Relaxed structures from a DFT study of SH on Se's site in free-standing monolayer 2H-WSe2

They can include metastable forms and reference structures, such as a clean host or a free molecule. Learned potentials proposed many of the starting structures, and made any amorphous part.

A slab (HSSe71W36, charge -1, net moment 2 μB), relaxed in r2SCAN+rVV10:
109
Lattice="19.7951 0 0 -9.8975 17.143 0 0 0 19" pbc="T T F"
Se -0.062 1.94 7.755
Se 3.297 1.878 7.848
Se 6.601 1.893 7.845
Se 9.896 1.902 7.844
Se 13.185 1.904 7.84
Se 16.466 1.909 7.822
Se 4.942 4.749 7.842
Se -1.669 4.785 7.823
Se 1.64 4.776 7.8
Se 8.24 4.757 7.848
Se 11.538 4.765 7.845
Se 14.831 4.77 7.836
Se -3.305 7.629 7.84
Se -0.001 7.624 7.837
Se 3.3 7.609 7.849
Se 6.595 7.615 7.849
Se 9.893 7.621 7.849
Se 13.189 7.625 7.845
Se -4.947 10.479 7.844
Se -1.641 10.473 7.838
Se 1.657 10.472 7.844
Se 4.952 10.474 7.843
Se 8.249 10.48 7.849
Se 11.547 10.485 7.847
Se -6.586 13.336 7.844
Se -3.283 13.319 7.849
Se 0.014 13.325 7.843
Se 3.306 13.328 7.843
Se 6.607 13.337 7.848
Se 9.905 13.345 7.841
Se -4.868 16.144 7.753
Se -8.226 16.204 7.847
Se -1.629 16.183 7.849
Se 1.656 16.184 7.838
Se 4.944 16.189 7.836
Se 8.23 16.191 7.799
H 1.503 1.034 9.449
W 16.498 0.002 9.49
W 19.724 0.028 9.477
W 4.951 2.849 9.502
W 1.589 2.904 9.478
W 8.247 2.85 9.509
W 11.541 2.859 9.507
W 14.835 2.865 9.498
W 18.12 2.871 9.47
W -0.002 5.71 9.49
W 3.275 5.69 9.503
W 6.589 5.707 9.509
W 9.889 5.712 9.511
W 13.189 5.718 9.506
W 16.483 5.72 9.498
W -1.648 8.575 9.503
W 1.648 8.567 9.505
W 4.948 8.574 9.51
W 8.245 8.573 9.511
W 11.545 8.58 9.51
W 14.841 8.575 9.507
W -6.593 11.432 9.508
W -3.286 11.413 9.507
W 0.006 11.42 9.507
W 3.307 11.424 9.509
W 6.596 11.428 9.509
W 9.899 11.44 9.509
W -8.239 14.287 9.501
W -4.924 14.309 9.504
W -1.63 14.275 9.507
W 1.66 14.285 9.507
W 4.952 14.289 9.504
W 8.257 14.318 9.502
W -6.409 17.033 9.493
W -3.308 17.109 9.504
W 0.02 17.139 9.507
W 3.297 17.139 9.503
S -0.073 1.946 10.996
Se 3.271 1.876 11.132
Se -8.238 16.228 11.132
Se 6.594 1.891 11.166
Se 9.897 1.901 11.172
Se 13.195 1.904 11.166
Se 16.494 1.913 11.15
Se 4.934 4.744 11.168
Se -1.659 4.759 11.151
Se 1.625 4.753 11.182
Se 8.238 4.755 11.173
Se 11.542 4.763 11.172
Se 14.84 4.765 11.166
Se -3.3 7.621 11.166
Se -0.003 7.61 11.162
Se 3.295 7.603 11.164
Se 6.593 7.614 11.172
Se 9.894 7.621 11.173
Se 13.193 7.623 11.172
Se -4.946 10.478 11.172
Se -1.64 10.469 11.175
Se 1.656 10.469 11.171
Se 4.951 10.475 11.176
Se 8.25 10.483 11.172
Se 11.548 10.487 11.172
Se -6.589 13.344 11.165
Se -3.286 13.321 11.163
Se 0.014 13.325 11.172
Se 3.308 13.331 11.171
Se 6.61 13.345 11.163
Se 9.905 13.354 11.167
Se -4.879 16.15 11.247
Se -1.632 16.184 11.164
Se 1.66 16.186 11.174
Se 4.955 16.197 11.162
Se 8.243 16.215 11.182

A slab (HSSe71W36, charge -1), relaxed in r2SCAN+rVV10:
109
Lattice="19.7951 0 0 -9.8975 17.143 0 0 0 19" pbc="T T F"
Se -0.018 1.901 7.238
Se 13.177 1.895 7.22
Se 14.844 4.783 7.218
Se 3.296 1.901 7.264
Se 6.595 1.903 7.27
Se 9.89 1.9 7.258
Se 16.52 1.891 7.264
Se -1.648 4.737 7.283
Se 1.645 4.757 7.268
Se 4.944 4.761 7.273
Se 8.243 4.762 7.265
Se 11.542 4.765 7.251
Se -3.293 7.614 7.269
Se -0.003 7.613 7.278
Se 3.296 7.617 7.28
Se 6.596 7.621 7.276
Se 9.895 7.624 7.267
Se 13.197 7.629 7.257
Se -4.946 10.478 7.272
Se -1.646 10.476 7.278
Se 1.652 10.477 7.284
Se 4.949 10.48 7.284
Se 8.247 10.482 7.28
Se 11.548 10.48 7.273
Se -6.599 13.336 7.277
Se -3.297 13.332 7.277
Se 0.003 13.332 7.28
Se 3.308 13.343 7.289
Se 6.6 13.342 7.284
Se 9.899 13.337 7.275
Se -8.254 16.192 7.272
Se -4.948 16.188 7.271
Se -1.649 16.186 7.271
Se 1.658 16.187 7.274
Se 4.972 16.203 7.298
Se 8.235 16.207 7.299
W 14.839 2.861 8.827
W 0.008 0.024 8.939
W 3.298 0 8.932
W 6.599 -0.001 8.935
W 9.899 0.001 8.93
W 13.2 0.024 8.927
W 1.63 2.84 8.918
W 4.943 2.853 8.934
W 8.249 2.856 8.929
W 11.549 2.853 8.908
W 0.002 5.703 8.938
W 3.293 5.706 8.938
W 6.597 5.712 8.935
W 9.896 5.715 8.924
W 13.202 5.715 8.907
W 16.481 5.698 8.92
W -4.947 8.569 8.929
W -1.651 8.569 8.94
W 1.647 8.568 8.944
W 4.948 8.57 8.944
W 8.249 8.572 8.938
W 11.55 8.57 8.931
W -6.596 11.429 8.938
W -3.298 11.427 8.941
W 0 11.429 8.946
W 3.3 11.432 8.948
W 6.6 11.434 8.947
W 9.902 11.432 8.941
W -8.249 14.291 8.942
W -4.947 14.286 8.939
W -1.648 14.286 8.941
W 1.649 14.288 8.945
W 8.259 14.284 8.942
W 16.519 0.047 8.997
W 18.151 2.809 8.97
W 4.959 14.292 8.955
S 0.017 1.898 10.441
Se 3.283 1.904 10.595
Se 6.598 1.905 10.596
Se 9.911 1.909 10.589
Se 13.242 1.934 10.566
Se 1.64 4.736 10.599
Se 14.848 4.71 10.562
Se -1.652 4.751 10.6
Se 4.946 4.756 10.599
Se 8.253 4.76 10.594
Se 11.557 4.758 10.572
Se -3.305 7.598 10.591
Se -0.005 7.608 10.603
Se 3.296 7.61 10.605
Se 6.601 7.615 10.602
Se 9.902 7.614 10.596
Se 13.203 7.604 10.59
Se -4.948 10.468 10.6
Se -1.652 10.472 10.608
Se 1.649 10.473 10.609
Se 4.951 10.476 10.61
Se 8.253 10.475 10.604
Se 11.552 10.471 10.601
Se -6.597 13.335 10.603
Se -3.299 13.333 10.604
Se -0.001 13.336 10.61
Se 3.301 13.34 10.612
Se 6.61 13.34 10.615
Se 9.905 13.334 10.611
Se -8.247 16.204 10.605
Se -4.95 16.194 10.599
Se -1.645 16.195 10.599
Se 1.659 16.208 10.595
Se 4.941 16.205 10.616
Se 8.279 16.197 10.622
Se 16.657 1.844 10.81
H 17.804 1.211 11.782

A slab (HSSe71W36, charge -1), relaxed in HSE06:
109
Lattice="19.7233 0 0 -9.8616 17.0809 0 0 0 19" pbc="T T F"
Se -0.107 1.959 7.74
Se -4.819 16.067 7.667
Se 6.564 1.866 7.845
Se 9.853 1.892 7.842
Se 13.124 1.901 7.842
Se 16.382 1.909 7.822
Se 1.628 4.748 7.81
Se 4.916 4.711 7.841
Se -1.68 4.785 7.822
Se 11.484 4.75 7.848
Se 14.763 4.761 7.837
Se -3.302 7.611 7.842
Se -0.003 7.596 7.837
Se 9.852 7.597 7.85
Se 13.133 7.607 7.848
Se -4.93 10.448 7.842
Se -1.631 10.435 7.842
Se 1.656 10.43 7.847
Se 4.94 10.433 7.848
Se -6.552 13.311 7.845
Se 0.022 13.272 7.839
Se 3.3 13.278 7.847
Se 9.883 13.315 7.841
Se 1.653 16.122 7.842
Se 4.925 16.132 7.837
Se 8.207 16.143 7.809
Se 3.254 1.835 7.879
Se 8.199 4.728 7.855
Se 3.288 7.574 7.85
Se 6.57 7.582 7.85
Se 8.224 10.446 7.85
Se 11.51 10.463 7.855
Se -3.267 13.274 7.861
Se 6.59 13.293 7.85
Se -1.624 16.119 7.861
Se -8.18 16.192 7.879
H 1.486 1.038 9.449
W 9.888 0.001 9.507
W 13.149 -0.001 9.503
W 16.431 0.01 9.489
W 19.643 0.106 9.474
W 4.914 2.822 9.5
W 8.213 2.82 9.508
W 11.488 2.849 9.507
W 1.512 2.863 9.473
W 14.763 2.861 9.497
W 18.028 2.876 9.467
W -0.012 5.692 9.489
W 3.267 5.661 9.501
W 6.551 5.679 9.508
W 9.844 5.696 9.51
W 13.13 5.704 9.506
W 16.409 5.711 9.497
W -1.643 8.54 9.503
W 1.643 8.53 9.504
W 4.931 8.533 9.509
W 8.213 8.543 9.511
W 11.494 8.554 9.51
W 14.782 8.554 9.507
W -6.554 11.404 9.508
W -3.275 11.364 9.507
W 0.015 11.38 9.507
W 3.299 11.38 9.508
W 6.581 11.39 9.509
W 9.862 11.414 9.508
W -1.607 14.212 9.507
W 1.657 14.224 9.507
W 4.94 14.24 9.504
W -8.205 14.261 9.5
W -4.89 14.314 9.503
W 8.236 14.268 9.501
W -6.267 16.904 9.493
W -3.337 17.005 9.504
S -0.119 1.966 11.01
Se 3.227 1.836 11.097
Se 16.412 1.913 11.147
Se -1.669 4.757 11.147
Se -8.194 16.215 11.097
Se 6.555 1.865 11.163
Se 9.854 1.892 11.174
Se 13.135 1.901 11.163
Se 1.613 4.722 11.167
Se 4.907 4.706 11.166
Se 8.197 4.727 11.163
Se 11.488 4.749 11.167
Se 14.773 4.756 11.163
Se -3.297 7.601 11.163
Se -0.004 7.58 11.16
Se 3.282 7.566 11.159
Se 6.568 7.58 11.169
Se 9.852 7.597 11.171
Se 13.137 7.604 11.167
Se -4.929 10.448 11.174
Se -1.631 10.43 11.17
Se 1.654 10.426 11.167
Se 4.939 10.433 11.17
Se 8.224 10.449 11.169
Se 11.51 10.465 11.163
Se -6.556 13.318 11.163
Se -3.27 13.276 11.152
Se 0.022 13.272 11.176
Se 3.303 13.281 11.167
Se 6.594 13.302 11.159
Se 9.883 13.325 11.166
Se -1.628 16.121 11.152
Se 1.657 16.125 11.17
Se 4.938 16.141 11.16
Se 8.221 16.169 11.168
Se -4.831 16.074 11.333

A slab (HSSe71W36, charge -1), relaxed in HSE06:
109
Lattice="19.7233 0 0 -9.8616 17.0809 0 0 0 19" pbc="T T F"
Se -0.051 1.927 7.777
Se 6.571 1.886 7.848
Se 9.858 1.895 7.848
Se 13.136 1.899 7.846
Se 16.405 1.899 7.829
Se 4.924 4.74 7.842
Se -1.661 4.771 7.829
Se 1.637 4.786 7.79
Se 14.78 4.751 7.843
Se -3.295 7.602 7.846
Se -0.005 7.604 7.841
Se 6.572 7.592 7.849
Se -4.93 10.442 7.848
Se -1.637 10.438 7.846
Se 1.648 10.439 7.847
Se 4.931 10.438 7.848
Se 8.216 10.44 7.849
Se -6.566 13.294 7.848
Se -3.267 13.267 7.849
Se 0.011 13.278 7.847
Se 3.288 13.281 7.847
Se 9.862 13.293 7.842
Se -4.836 16.077 7.755
Se -1.618 16.123 7.849
Se 1.647 16.126 7.846
Se 4.917 16.129 7.841
Se 8.178 16.117 7.789
Se 3.267 1.891 7.863
Se 8.21 4.741 7.853
Se 11.496 4.748 7.851
Se 3.287 7.594 7.851
Se 9.857 7.594 7.851
Se 13.142 7.598 7.851
Se 11.504 10.447 7.853
Se 6.572 13.284 7.851
Se -8.224 16.153 7.863
W 13.143 -0.001 9.506
W 19.575 0.062 9.473
H 2.06 0.708 9.471
W 8.213 2.836 9.508
W 11.497 2.848 9.51
W 1.516 2.942 9.472
W 4.932 2.851 9.498
W 14.779 2.853 9.501
W 18.066 2.855 9.47
W 0.013 5.701 9.49
W 3.268 5.682 9.499
W 6.563 5.695 9.508
W 9.854 5.696 9.511
W 13.142 5.698 9.509
W 16.424 5.702 9.501
W -4.936 8.547 9.51
W -1.646 8.546 9.506
W 1.639 8.544 9.506
W 4.932 8.543 9.509
W 8.214 8.543 9.511
W 11.499 8.546 9.512
W -6.569 11.397 9.509
W -3.277 11.376 9.51
W 0.006 11.385 9.51
W 3.29 11.385 9.511
W 6.572 11.385 9.51
W 9.855 11.396 9.508
W -4.9 14.24 9.504
W -1.626 14.224 9.51
W 1.648 14.23 9.51
W 4.925 14.236 9.506
W 11.502 14.231 9.499
W 8.218 14.256 9.5
W -6.377 16.966 9.49
W -3.277 17.051 9.504
W 0.015 17.078 9.51
W 6.574 17.065 9.49
S -0.055 1.929 10.969
Se 3.239 1.893 11.109
Se 16.436 1.902 11.147
Se -1.648 4.742 11.147
Se -8.239 16.176 11.109
Se 6.56 1.886 11.16
Se 9.857 1.895 11.172
Se 13.146 1.899 11.166
Se 4.916 4.734 11.162
Se 8.207 4.739 11.166
Se 11.499 4.747 11.17
Se 14.789 4.746 11.164
Se 1.624 4.758 11.187
Se -3.29 7.593 11.166
Se -0.005 7.588 11.161
Se 3.282 7.584 11.16
Se 6.569 7.589 11.171
Se 9.856 7.594 11.172
Se 13.144 7.596 11.17
Se -4.931 10.443 11.172
Se -1.637 10.434 11.173
Se 1.647 10.434 11.171
Se 4.931 10.438 11.173
Se 8.217 10.443 11.172
Se 11.504 10.451 11.167
Se -6.571 13.303 11.16
Se -3.271 13.271 11.167
Se 0.01 13.279 11.174
Se 3.292 13.283 11.171
Se 6.578 13.293 11.16
Se 9.863 13.304 11.163
Se -4.85 16.085 11.245
Se -1.624 16.125 11.167
Se 1.651 16.128 11.173
Se 4.931 16.138 11.161
Se 8.196 16.142 11.187

A slab (HSSe71W36, charge -1, net moment 2 μB), relaxed in HSE06:
109
Lattice="19.7233 0 0 -9.8616 17.0809 0 0 0 19" pbc="T T F"
Se -0.054 1.928 7.766
Se 6.574 1.887 7.848
Se 9.859 1.896 7.847
Se 13.136 1.899 7.844
Se 16.409 1.901 7.827
Se 4.922 4.736 7.844
Se 11.495 4.748 7.85
Se -1.66 4.766 7.827
Se 1.633 4.78 7.785
Se 14.78 4.752 7.843
Se -3.294 7.601 7.844
Se -0.004 7.602 7.84
Se 13.141 7.598 7.85
Se -4.931 10.441 7.848
Se -1.637 10.437 7.844
Se 1.649 10.437 7.847
Se 4.931 10.438 7.848
Se -6.565 13.291 7.848
Se 0.012 13.278 7.846
Se 3.291 13.281 7.846
Se 9.864 13.297 7.844
Se -4.845 16.082 7.76
Se 1.648 16.126 7.844
Se 4.92 16.13 7.84
Se 8.181 16.123 7.785
Se 3.276 1.874 7.86
Se 8.209 4.741 7.853
Se 3.287 7.588 7.851
Se 6.57 7.59 7.851
Se 9.856 7.595 7.852
Se 8.217 10.442 7.851
Se 11.504 10.448 7.853
Se -3.269 13.269 7.851
Se 6.577 13.287 7.851
Se -1.62 16.124 7.851
Se -8.203 16.154 7.861
W 13.145 0 9.505
W 19.616 -0.002 9.476
H 1.444 1.069 9.453
W 4.932 2.844 9.501
W 8.216 2.838 9.509
W 11.499 2.849 9.509
W 14.781 2.85 9.5
W 1.591 2.939 9.476
W 18.058 2.859 9.47
W 0.002 5.696 9.49
W 3.261 5.678 9.501
W 6.561 5.691 9.509
W 9.854 5.695 9.512
W 13.14 5.698 9.508
W 16.427 5.701 9.499
W -1.645 8.544 9.505
W 1.641 8.54 9.505
W 4.929 8.543 9.51
W 8.214 8.543 9.512
W 11.5 8.547 9.512
W 14.787 8.545 9.509
W -6.568 11.393 9.509
W -3.278 11.373 9.509
W 0.006 11.382 9.509
W 3.291 11.385 9.509
W 6.571 11.387 9.51
W 9.857 11.4 9.509
W -8.215 14.235 9.501
W -4.902 14.248 9.504
W -1.624 14.223 9.508
W 1.651 14.231 9.509
W 4.929 14.236 9.505
W 8.218 14.265 9.501
W -6.383 16.97 9.492
W -3.285 17.049 9.504
W 0.017 17.079 9.509
W 6.573 17.078 9.49
S -0.062 1.933 10.982
Se 3.251 1.872 11.118
Se 16.438 1.904 11.147
Se -1.647 4.739 11.147
Se -8.214 16.177 11.118
Se 6.565 1.885 11.162
Se 9.86 1.896 11.171
Se 13.146 1.899 11.166
Se 4.913 4.731 11.164
Se 8.206 4.739 11.167
Se 11.499 4.747 11.17
Se 14.789 4.747 11.162
Se 1.62 4.757 11.195
Se -3.289 7.593 11.166
Se -0.005 7.587 11.16
Se 3.282 7.58 11.161
Se 6.568 7.588 11.17
Se 9.856 7.594 11.172
Se 13.144 7.596 11.17
Se -4.93 10.441 11.171
Se -1.636 10.433 11.171
Se 1.648 10.433 11.17
Se 4.931 10.438 11.173
Se 8.217 10.445 11.17
Se 11.504 10.451 11.167
Se -6.568 13.299 11.162
Se -3.272 13.272 11.164
Se 0.012 13.278 11.172
Se 3.293 13.284 11.17
Se 6.581 13.295 11.161
Se 9.865 13.307 11.164
Se -4.856 16.089 11.24
Se -1.625 16.125 11.164
Se 1.652 16.128 11.171
Se 4.932 16.138 11.16
Se 8.195 16.146 11.195

A slab (HSSe71W36, charge -1), relaxed in HSE06:
109
Lattice="19.7233 0 0 -9.8616 17.0809 0 0 0 19" pbc="T T F"
Se -0.067 1.936 7.762
Se 6.573 1.886 7.849
Se 9.858 1.896 7.846
Se 13.134 1.899 7.843
Se 16.403 1.903 7.826
Se 4.921 4.735 7.843
Se 11.493 4.749 7.849
Se -1.664 4.771 7.826
Se 1.629 4.776 7.788
Se 14.776 4.754 7.842
Se -3.296 7.604 7.843
Se -0.004 7.601 7.839
Se 13.139 7.6 7.849
Se -4.931 10.442 7.847
Se -1.636 10.436 7.843
Se 1.65 10.436 7.846
Se 4.932 10.438 7.847
Se -6.566 13.293 7.849
Se 0.014 13.277 7.845
Se 3.292 13.281 7.846
Se 9.866 13.299 7.843
Se -4.838 16.078 7.757
Se 1.649 16.126 7.843
Se 4.921 16.131 7.84
Se 8.184 16.128 7.788
Se 3.273 1.869 7.863
Se 8.207 4.741 7.852
Se 3.286 7.585 7.852
Se 6.569 7.59 7.851
Se 9.854 7.596 7.851
Se 8.217 10.444 7.851
Se 11.503 10.45 7.852
Se -3.267 13.267 7.851
Se 6.579 13.289 7.852
Se -1.618 16.123 7.851
Se -8.201 16.159 7.864
W 9.88 -0.001 9.508
W 13.145 0 9.504
W 16.434 0 9.49
W 19.617 0.011 9.477
H 1.422 1.081 9.452
W 4.929 2.844 9.501
W 8.216 2.838 9.508
W 11.497 2.85 9.508
W 1.581 2.932 9.477
W 14.777 2.853 9.499
W 18.049 2.864 9.47
W -0.001 5.696 9.49
W 3.26 5.673 9.501
W 6.559 5.689 9.508
W 9.852 5.695 9.51
W 13.138 5.7 9.507
W 16.423 5.704 9.499
W -1.645 8.544 9.504
W 1.64 8.539 9.505
W 4.929 8.543 9.509
W 8.213 8.543 9.511
W 11.499 8.548 9.51
W 14.785 8.546 9.508
W -6.569 11.394 9.508
W -3.277 11.372 9.508
W 0.007 11.381 9.508
W 3.292 11.385 9.509
W 6.571 11.388 9.509
W 9.858 11.403 9.508
W -8.216 14.237 9.501
W -4.9 14.247 9.504
W -1.623 14.222 9.508
W 1.652 14.231 9.508
W 4.93 14.238 9.505
W 8.222 14.268 9.501
W -6.372 16.964 9.493
W -3.283 17.047 9.504
S -0.076 1.941 10.986
Se 3.248 1.868 11.115
Se 16.432 1.906 11.147
Se -1.653 4.744 11.147
Se -8.211 16.182 11.115
Se 6.564 1.885 11.161
Se 9.859 1.896 11.17
Se 13.144 1.9 11.165
Se 4.912 4.729 11.164
Se 8.205 4.739 11.166
Se 11.497 4.748 11.169
Se 14.785 4.749 11.162
Se 1.616 4.753 11.191
Se -3.291 7.595 11.164
Se -0.005 7.586 11.16
Se 3.281 7.578 11.159
Se 6.567 7.588 11.169
Se 9.855 7.595 11.17
Se 13.142 7.597 11.169
Se -4.931 10.442 11.17
Se -1.636 10.432 11.171
Se 1.648 10.432 11.169
Se 4.931 10.438 11.172
Se 8.217 10.447 11.169
Se 11.503 10.452 11.166
Se -6.568 13.3 11.161
Se -3.27 13.27 11.163
Se 0.013 13.277 11.171
Se 3.295 13.284 11.169
Se 6.583 13.297 11.16
Se 9.866 13.309 11.165
Se -4.85 16.085 11.243
Se -1.622 16.125 11.163
Se 1.653 16.128 11.171
Se 4.933 16.139 11.16
Se 8.198 16.151 11.192

A slab (HSSe71W36, charge -2, net moment 1 μB), relaxed in r2SCAN+rVV10:
109
Lattice="19.7951 0 0 -9.8975 17.143 0 0 0 19" pbc="T T F"
Se -4.874 16.147 7.603
Se -0.077 1.949 7.747
Se 6.605 1.878 7.843
Se 9.901 1.902 7.841
Se 13.184 1.901 7.844
Se 16.459 1.909 7.825
Se 4.942 4.729 7.843
Se 8.236 4.749 7.847
Se -1.672 4.792 7.825
Se 1.645 4.764 7.807
Se 11.537 4.764 7.849
Se 14.828 4.772 7.837
Se -3.302 7.632 7.844
Se 0.002 7.624 7.839
Se 13.189 7.627 7.849
Se -4.945 10.475 7.841
Se -1.636 10.476 7.834
Se 1.659 10.473 7.848
Se 4.956 10.472 7.846
Se 11.552 10.492 7.848
Se -6.572 13.341 7.843
Se 0.007 13.33 7.843
Se 3.306 13.327 7.849
Se 9.922 13.354 7.843
Se 1.657 16.179 7.834
Se 4.946 16.187 7.839
Se 8.244 16.194 7.807
Se 3.292 1.845 7.861
Se 3.303 7.604 7.851
Se 6.596 7.61 7.853
Se 9.895 7.621 7.855
Se 8.255 10.482 7.853
Se -3.313 13.335 7.88
Se 6.614 13.338 7.851
Se -8.2 16.226 7.861
Se -1.658 16.202 7.881
H 1.494 1.041 9.448
W 9.941 0.011 9.51
W 16.501 0.001 9.491
W 19.739 0.057 9.475
W 4.95 2.828 9.501
W 8.266 2.847 9.51
W 1.571 2.878 9.475
W 11.541 2.857 9.51
W 14.83 2.868 9.5
W 18.114 2.875 9.469
W 0.002 5.71 9.491
W 3.281 5.681 9.502
W 6.587 5.697 9.51
W 9.883 5.707 9.513
W 13.19 5.718 9.509
W 16.478 5.722 9.5
W -4.952 8.577 9.51
W -1.641 8.58 9.506
W 1.651 8.564 9.507
W 4.95 8.57 9.512
W 8.245 8.573 9.514
W 11.546 8.587 9.513
W -6.58 11.418 9.51
W -3.286 11.386 9.51
W 0.005 11.424 9.51
W 3.312 11.421 9.512
W 6.6 11.428 9.512
W 9.907 11.447 9.51
W -8.222 14.298 9.502
W -1.631 14.275 9.509
W 1.656 14.284 9.51
W 4.956 14.289 9.507
W 8.268 14.318 9.503
W -4.959 14.445 9.504
W -6.287 16.963 9.493
W -3.443 17.071 9.504
W 3.296 17.132 9.506
S -0.086 1.954 11.003
Se 3.264 1.844 11.115
Se 16.49 1.913 11.15
Se -1.66 4.764 11.15
Se -3.317 13.338 11.136
Se -1.663 16.204 11.136
Se -8.213 16.25 11.116
Se 6.596 1.877 11.168
Se 9.901 1.902 11.18
Se 13.194 1.901 11.167
Se 1.63 4.738 11.174
Se 4.934 4.723 11.167
Se 8.234 4.747 11.175
Se 11.54 4.763 11.173
Se 14.838 4.767 11.17
Se -3.297 7.623 11.167
Se 0.001 7.608 11.163
Se 3.298 7.596 11.164
Se 6.594 7.608 11.172
Se 9.895 7.62 11.172
Se 13.193 7.624 11.173
Se -4.945 10.475 11.18
Se -1.636 10.471 11.184
Se 1.657 10.469 11.171
Se 4.956 10.472 11.178
Se 8.255 10.485 11.172
Se 11.553 10.495 11.175
Se -6.576 13.349 11.169
Se 0.006 13.33 11.177
Se 3.309 13.331 11.171
Se 6.618 13.346 11.164
Se 9.923 13.365 11.167
Se 1.66 16.182 11.184
Se 4.959 16.196 11.163
Se 8.26 16.22 11.174
Se -4.887 16.155 11.397

A slab (HSSe71W36, charge -2, net moment 1 μB), relaxed in r2SCAN+rVV10:
109
Lattice="19.7951 0 0 -9.8975 17.143 0 0 0 19" pbc="T T F"
Se 8.182 16.137 7.608
Se 0.017 1.843 7.815
Se 3.379 1.946 7.808
Se 13.197 1.897 7.848
Se 16.492 1.873 7.836
Se -1.642 4.723 7.841
Se 1.661 4.76 7.818
Se 4.941 10.469 7.849
Se -4.933 16.186 7.82
Se 1.645 16.175 7.844
Se 6.632 1.904 7.855
Se 9.911 1.896 7.859
Se 14.86 4.744 7.852
Se 4.973 4.779 7.855
Se 8.266 4.765 7.857
Se 11.558 4.758 7.86
Se -3.294 7.605 7.857
Se 0.001 7.6 7.856
Se 3.303 7.613 7.857
Se 6.605 7.625 7.861
Se 9.906 7.621 7.862
Se 13.202 7.615 7.863
Se -4.952 10.476 7.861
Se -1.652 10.467 7.853
Se 1.647 10.467 7.858
Se 8.248 10.47 7.853
Se 11.545 10.487 7.859
Se -6.618 13.35 7.854
Se -3.309 13.331 7.861
Se -0.003 13.322 7.858
Se 3.297 13.324 7.851
Se 6.616 13.331 7.887
Se 9.878 13.337 7.852
Se -8.295 16.223 7.876
Se -1.645 16.184 7.856
Se 4.961 16.196 7.882
W 3.366 0.016 9.501
W 13.161 0.005 9.516
H 1.856 1.027 9.476
W 14.836 2.841 9.512
W 18.169 2.808 9.487
W 1.675 2.876 9.488
W 4.993 2.876 9.513
W 8.27 2.861 9.521
W 11.559 2.851 9.521
W -3.283 5.689 9.513
W 0.015 5.676 9.504
W 3.296 5.702 9.514
W 6.619 5.72 9.522
W 9.909 5.714 9.524
W 13.215 5.702 9.52
W -4.942 8.566 9.521
W -1.647 8.564 9.517
W 1.65 8.559 9.517
W 4.945 8.574 9.522
W 8.255 8.573 9.524
W 11.552 8.58 9.523
W -6.602 11.442 9.52
W -3.296 11.419 9.52
W -0.008 11.415 9.519
W 3.298 11.42 9.52
W 6.592 11.387 9.522
W 9.883 11.417 9.521
W -4.962 14.308 9.515
W -1.65 14.281 9.519
W 1.648 14.278 9.519
W 4.934 14.272 9.516
W 11.523 14.291 9.513
W 8.262 14.437 9.512
W 9.583 16.998 9.489
W -3.299 17.134 9.515
W 0.008 17.126 9.52
W 6.749 17.067 9.5
S 0.015 1.839 10.954
Se 6.619 13.34 11.147
Se -8.307 16.248 11.123
Se 4.973 16.203 11.14
Se 3.352 1.941 11.193
Se 6.623 1.902 11.179
Se 9.911 1.894 11.183
Se 13.205 1.896 11.185
Se 16.518 1.874 11.165
Se -1.63 4.7 11.164
Se 1.648 4.736 11.187
Se 14.868 4.739 11.179
Se 4.964 4.773 11.178
Se 8.264 4.763 11.188
Se 11.562 4.757 11.184
Se -3.289 7.598 11.177
Se 0 7.587 11.17
Se 3.297 7.606 11.18
Se 6.602 7.623 11.185
Se 9.907 7.621 11.186
Se 13.205 7.613 11.181
Se -4.951 10.477 11.181
Se -1.651 10.464 11.185
Se 1.645 10.464 11.181
Se 4.94 10.47 11.195
Se 8.248 10.474 11.192
Se 11.546 10.491 11.185
Se -3.312 13.334 11.175
Se -0.003 13.323 11.181
Se 3.299 13.327 11.186
Se 9.878 13.348 11.178
Se -6.621 13.358 11.179
Se -4.946 16.193 11.201
Se -1.649 16.185 11.18
Se 1.649 16.176 11.193
Se 8.197 16.163 11.392
